Relaxed structures from a DFT study of the reaction N-H* + MoO2Cl2 → N-MoO2Cl* + HCl (first ligand exchange) on AlN(10-10), with one NH2 on each top Al and one H on each top N

They can include metastable forms and reference structures, such as a clean host or a free molecule. Learned potentials proposed many of the starting structures, and made any amorphous part.

A slab (Al48ClH35MoN60O2), relaxed in r2SCAN+rVV10 with the first 72 atoms held:
147
Lattice="10.556 0 0 -4.6852 8.7729 0 0 0 30" pbc="T T F"
H 1.182 0.505 6
H 3.919 1.971 6
H 6.657 3.428 6
H -1.161 4.895 6
H 1.577 6.352 6
H 4.315 7.818 6
H 2.739 0.37 6.476
H 5.476 1.83 6.475
H 8.215 3.294 6.476
H 0.396 4.754 6.476
H 3.135 6.218 6.476
H 5.872 7.679 6.476
N 1.778 0.233 6.77
N 4.515 1.695 6.77
N 7.253 3.156 6.771
N -0.566 4.62 6.77
N 2.173 6.081 6.771
N 4.91 7.544 6.77
H 8.093 1.277 7.665
H 0.274 2.738 7.665
H 3.012 4.201 7.665
H 5.75 5.662 7.665
H -2.068 7.125 7.665
H 0.67 8.586 7.665
Al 1.391 0.721 8.49
Al 4.128 2.183 8.49
Al 6.866 3.645 8.49
Al -0.952 5.107 8.49
Al 1.786 6.569 8.49
Al 4.524 8.031 8.49
N 8.298 0.921 8.607
N 0.48 2.384 8.607
N 3.218 3.846 8.607
N 5.956 5.308 8.607
N -1.863 6.77 8.607
N 0.875 8.232 8.607
N 3.023 0.95 9.423
N 5.761 2.412 9.423
N -2.057 3.875 9.423
N 0.681 5.337 9.423
N 3.418 6.799 9.423
N -4.4 8.261 9.423
Al 6.633 0.752 9.457
Al 9.371 2.214 9.457
Al 1.553 3.676 9.457
Al 4.29 5.138 9.457
Al 7.028 6.6 9.457
Al -0.79 8.062 9.457
Al 0.003 0.001 11.213
N 6.924 0.212 11.232
Al 2.741 1.463 11.213
N -0.894 1.674 11.232
Al 5.479 2.925 11.213
N 1.843 3.136 11.232
Al -2.339 4.387 11.213
N 4.581 4.598 11.232
Al 0.398 5.849 11.213
N -3.237 6.06 11.232
Al 3.136 7.311 11.213
N -0.499 7.522 11.232
Al 5.278 0.001 12.131
N 1.648 0.213 12.116
Al 8.016 1.463 12.131
N 4.386 1.676 12.116
Al 0.198 2.925 12.131
N 7.124 3.138 12.116
Al 2.936 4.387 12.131
N -0.694 4.6 12.116
Al 5.673 5.849 12.131
N 2.043 6.062 12.116
Al -2.145 7.311 12.131
N 4.781 7.524 12.116
Al 1.368 0.731 13.905
N 8.293 0.944 13.919
Al 4.109 2.197 13.903
N 0.472 2.404 13.92
Al 6.849 3.657 13.909
N 3.214 3.87 13.919
Al -0.974 5.117 13.906
N 5.952 5.33 13.922
Al 1.767 6.58 13.906
N -1.869 6.79 13.918
Al 4.503 8.043 13.905
N 0.873 8.254 13.919
Al 6.65 0.731 14.82
N 3.02 0.942 14.795
Al 9.382 2.194 14.827
N 5.755 2.404 14.805
Al 1.566 3.657 14.816
N -2.062 3.872 14.815
Al 4.306 5.117 14.826
N 0.672 5.33 14.8
Al -3.512 6.578 14.826
N 3.413 6.794 14.809
Al -0.776 8.039 14.81
N 6.147 8.251 14.805
Al -0.008 0.029 16.58
N 6.92 0.213 16.615
Al 2.715 1.491 16.564
N 9.646 1.67 16.616
Al 5.472 2.955 16.578
N 1.842 3.141 16.598
Al -2.347 4.407 16.601
N 4.585 4.601 16.615
Al 0.387 5.857 16.578
N -3.227 6.067 16.621
Al 3.121 7.333 16.584
N -0.5 7.514 16.598
N 1.663 0.196 17.407
N 4.387 1.664 17.41
N 7.13 3.121 17.434
N -0.678 4.573 17.441
N 2.055 6.04 17.41
N 4.791 7.51 17.435
Al 0.217 2.887 17.548
Al 2.946 4.365 17.547
Al -2.132 7.315 17.528
Al 0.58 8.752 17.5
Al 8.01 1.453 17.558
Al 5.694 5.823 17.553
H 1.432 0.633 18.323
H 4.225 1.912 18.388
H 6.909 3.527 18.359
H -0.707 4.863 18.427
H 1.868 6.314 18.379
H 4.657 7.779 18.411
N 0.519 2.211 19.209
N 3.129 4.088 19.324
N 5.976 5.258 19.259
N -1.837 7.026 19.341
N 0.785 8.415 19.296
N 8.043 1.094 19.351
H 6.298 0.197 19.589
H -0.283 1.892 19.737
H 5.117 4.94 19.705
H -2.068 6.099 19.685
H 1.124 2.736 19.826
H 3.568 3.333 19.827
H 8.456 0.323 19.857
H 2.456 4.525 19.945
H 6.486 5.807 19.937
H -2.4 7.653 19.909
H 7.957 1.861 20.007
O 0.437 5.545 20.041
Mo 0.333 7.158 20.649
O 1.684 7.366 21.645
Cl -1.288 7.629 22.257

A slab (Al48ClH35MoN60O2), relaxed in r2SCAN+rVV10 with the first 72 atoms held:
147
Lattice="10.556 0 0 -4.6852 8.7729 0 0 0 30" pbc="T T F"
H 1.182 0.505 6
H 3.92 1.971 6
H 6.657 3.428 6
H -1.161 4.895 6
H 1.577 6.352 6
H 4.315 7.818 6
H 2.739 0.37 6.476
H 5.476 1.83 6.475
H 8.215 3.294 6.476
H 0.396 4.754 6.476
H 3.135 6.218 6.476
H 5.872 7.679 6.476
N 1.778 0.233 6.77
N 4.515 1.695 6.77
N 7.253 3.156 6.77
N -0.566 4.62 6.77
N 2.173 6.081 6.771
N 4.91 7.544 6.77
H 8.093 1.277 7.665
H 0.274 2.738 7.665
H 3.012 4.201 7.665
H 5.75 5.662 7.665
H -2.068 7.125 7.665
H 0.67 8.586 7.665
Al 1.391 0.721 8.49
Al 4.128 2.183 8.49
Al 6.866 3.645 8.49
Al -0.952 5.107 8.49
Al 1.786 6.569 8.49
Al 4.524 8.031 8.49
N 8.298 0.921 8.608
N 0.48 2.384 8.607
N 3.218 3.846 8.607
N 5.956 5.308 8.607
N -1.863 6.77 8.607
N 0.875 8.232 8.607
N 3.023 0.95 9.423
N 5.761 2.412 9.423
N -2.057 3.875 9.423
N 0.681 5.337 9.423
N 3.418 6.799 9.423
N -4.4 8.261 9.423
Al 6.633 0.752 9.457
Al 9.371 2.214 9.457
Al 1.553 3.676 9.457
Al 4.29 5.138 9.457
Al 7.028 6.6 9.457
Al -0.79 8.062 9.457
Al 0.003 0.001 11.213
N 6.924 0.212 11.232
Al 2.741 1.463 11.213
N -0.894 1.674 11.232
Al 5.479 2.925 11.213
N 1.844 3.136 11.232
Al -2.339 4.387 11.213
N 4.581 4.598 11.232
Al 0.398 5.849 11.213
N -3.237 6.06 11.232
Al 3.136 7.311 11.213
N -0.499 7.522 11.232
Al 5.278 0.001 12.131
N 1.648 0.214 12.116
Al 8.016 1.463 12.131
N 4.386 1.676 12.116
Al 0.198 2.925 12.131
N 7.124 3.138 12.116
Al 2.936 4.387 12.131
N -0.694 4.6 12.116
Al 5.673 5.849 12.131
N 2.043 6.062 12.116
Al -2.145 7.311 12.131
N 4.781 7.524 12.116
Al 1.368 0.732 13.904
N 8.291 0.942 13.919
Al 4.111 2.195 13.905
N 0.471 2.405 13.919
Al 6.848 3.659 13.905
N 3.215 3.868 13.919
Al -0.972 5.118 13.908
N 5.952 5.332 13.922
Al 1.767 6.582 13.905
N -1.868 6.789 13.92
Al 4.504 8.043 13.907
N 0.87 8.254 13.921
Al 6.648 0.729 14.824
N 3.019 0.938 14.795
Al 9.379 2.193 14.824
N 5.759 2.406 14.801
Al 1.565 3.657 14.815
N -2.066 3.873 14.809
Al 4.305 5.12 14.823
N 0.677 5.335 14.804
Al -3.512 6.579 14.829
N 3.411 6.795 14.809
Al -0.776 8.036 14.816
N -4.405 8.252 14.805
Al 10.541 0.023 16.579
N 6.909 0.202 16.62
Al 2.722 1.493 16.561
N 9.64 1.663 16.605
Al 5.471 2.958 16.573
N 1.835 3.135 16.596
Al -2.352 4.41 16.591
N 4.584 4.607 16.608
Al 0.393 5.856 16.586
N -3.232 6.074 16.631
Al 3.128 7.33 16.588
N -0.501 7.512 16.614
N 1.661 0.202 17.423
N 4.389 1.674 17.397
N 7.134 3.12 17.432
N -0.686 4.572 17.41
N 2.065 6.037 17.436
N 4.795 7.508 17.437
Al 5.257 0.003 17.512
Al 0.196 2.889 17.529
Al 2.948 4.344 17.543
Al -2.133 7.314 17.535
Al 8.007 1.435 17.562
Al 5.676 5.83 17.558
H 1.476 0.627 18.346
H 4.205 2.051 18.338
H 6.963 3.483 18.378
H -0.728 4.821 18.411
H 1.95 6.301 18.418
H 4.614 7.873 18.381
N 0.424 2.27 19.23
N 3.194 3.745 19.246
N 8.177 0.867 19.279
N 5.942 5.277 19.276
N 0.533 8.379 19.31
N -1.92 6.989 19.398
H -0.242 1.568 19.536
H 2.518 3.052 19.555
H 5.319 4.54 19.594
H 7.659 0.081 19.656
H -2.402 6.136 19.688
H 5.378 0.427 19.899
H -2.389 7.737 19.907
H 8.349 1.5 20.049
H 0.496 2.956 19.974
H 3.261 4.423 19.998
O 0 5.25 20.025
H 5.992 5.941 20.039
Mo 0.097 6.913 20.493
Cl 2.37 6.788 21.2
O -0.674 7.312 21.944

A slab (Al48ClH35MoN60O2), relaxed in r2SCAN+rVV10 with the first 72 atoms held:
147
Lattice="10.556 0 0 -4.6852 8.7729 0 0 0 30" pbc="T T F"
H 1.182 0.505 6
H 3.92 1.971 6
H 6.657 3.428 6
H -1.161 4.895 6
H 1.577 6.352 6
H 4.315 7.818 6
H 2.739 0.37 6.476
H 5.476 1.83 6.475
H 8.215 3.294 6.476
H 0.396 4.754 6.476
H 3.135 6.218 6.476
H 5.872 7.679 6.476
N 1.778 0.233 6.77
N 4.515 1.695 6.77
N 7.253 3.156 6.77
N -0.566 4.62 6.77
N 2.173 6.081 6.771
N 4.91 7.544 6.77
H 8.093 1.277 7.665
H 0.274 2.738 7.665
H 3.012 4.201 7.665
H 5.75 5.662 7.665
H -2.068 7.125 7.665
H 0.67 8.586 7.665
Al 1.391 0.721 8.49
Al 4.128 2.183 8.49
Al 6.866 3.645 8.49
Al -0.952 5.107 8.49
Al 1.786 6.569 8.49
Al 4.524 8.031 8.49
N 8.298 0.921 8.608
N 0.48 2.384 8.607
N 3.218 3.846 8.607
N 5.956 5.308 8.607
N -1.863 6.77 8.607
N 0.875 8.232 8.607
N 3.023 0.95 9.423
N 5.761 2.412 9.423
N -2.057 3.875 9.423
N 0.681 5.337 9.423
N 3.418 6.799 9.423
N -4.4 8.261 9.423
Al 6.633 0.752 9.457
Al 9.371 2.214 9.457
Al 1.553 3.676 9.457
Al 4.29 5.138 9.457
Al 7.028 6.6 9.457
Al -0.79 8.062 9.457
Al 0.003 0.001 11.213
N 6.924 0.212 11.232
Al 2.741 1.463 11.213
N -0.894 1.674 11.232
Al 5.479 2.925 11.213
N 1.844 3.136 11.232
Al -2.339 4.387 11.213
N 4.581 4.598 11.232
Al 0.398 5.849 11.213
N -3.237 6.06 11.232
Al 3.136 7.311 11.213
N -0.499 7.522 11.232
Al 5.278 0.001 12.131
N 1.648 0.214 12.116
Al 8.016 1.463 12.131
N 4.386 1.676 12.116
Al 0.198 2.925 12.131
N 7.124 3.138 12.116
Al 2.936 4.387 12.131
N -0.694 4.6 12.116
Al 5.673 5.849 12.131
N 2.043 6.062 12.116
Al -2.145 7.311 12.131
N 4.781 7.524 12.116
Al 1.369 0.731 13.908
N 8.296 0.943 13.919
Al 4.105 2.193 13.905
N 0.475 2.404 13.921
Al 6.847 3.657 13.903
N 3.209 3.866 13.92
Al -0.97 5.119 13.906
N 5.952 5.332 13.918
Al 1.765 6.58 13.906
N -1.865 6.794 13.922
Al 4.506 8.044 13.907
N 0.87 8.254 13.92
Al 6.65 0.73 14.813
N 3.014 0.94 14.807
Al -1.168 2.19 14.825
N 5.755 2.402 14.794
Al 1.563 3.654 14.827
N -2.061 3.866 14.799
Al 4.303 5.12 14.815
N 0.674 5.333 14.807
Al -3.513 6.582 14.822
N 3.413 6.796 14.802
Al -0.773 8.041 14.827
N -4.408 8.257 14.817
Al 10.545 0.017 16.6
N 6.933 0.212 16.605
Al 2.726 1.488 16.58
N 9.656 1.666 16.62
Al 5.458 2.956 16.561
N 1.83 3.128 16.615
Al -2.348 4.413 16.571
N 4.575 4.601 16.596
Al 0.387 5.867 16.588
N -3.234 6.068 16.606
Al 3.132 7.326 16.582
N -0.484 7.535 16.627
N 1.668 0.188 17.442
N 4.391 1.671 17.41
N 7.124 3.128 17.402
N -0.682 4.568 17.425
N 2.055 6.041 17.411
N 4.798 7.501 17.443
Al 5.303 0.019 17.524
Al 8.007 1.459 17.524
Al 2.944 4.361 17.542
Al 5.684 5.813 17.537
Al -2.117 7.272 17.549
Al 0.199 2.901 17.565
H 6.96 3.526 18.338
H -0.911 4.985 18.342
H 1.529 0.456 18.416
H 4.226 2.053 18.354
H 1.937 6.321 18.389
H 4.563 7.699 18.424
N 5.967 5.212 19.239
N -1.876 6.666 19.237
N 0.312 2.481 19.331
N 3.191 3.819 19.263
N 0.839 8.517 19.334
N 8.047 1.073 19.352
H 5.328 4.479 19.533
H 2.388 3.32 19.634
H 9.009 1.095 19.692
H -2.575 6.065 19.657
H 0.785 1.734 19.817
H 7.647 1.877 19.834
H -0.055 8.42 19.813
H 3.411 4.54 19.941
H -1.174 6.881 19.928
H -0.014 3.129 20.035
H 5.959 5.884 19.998
O 3.386 7.068 20.001
Mo 2.213 8.146 20.645
O 1.242 7.244 21.701
Cl 7.642 0.859 22.288
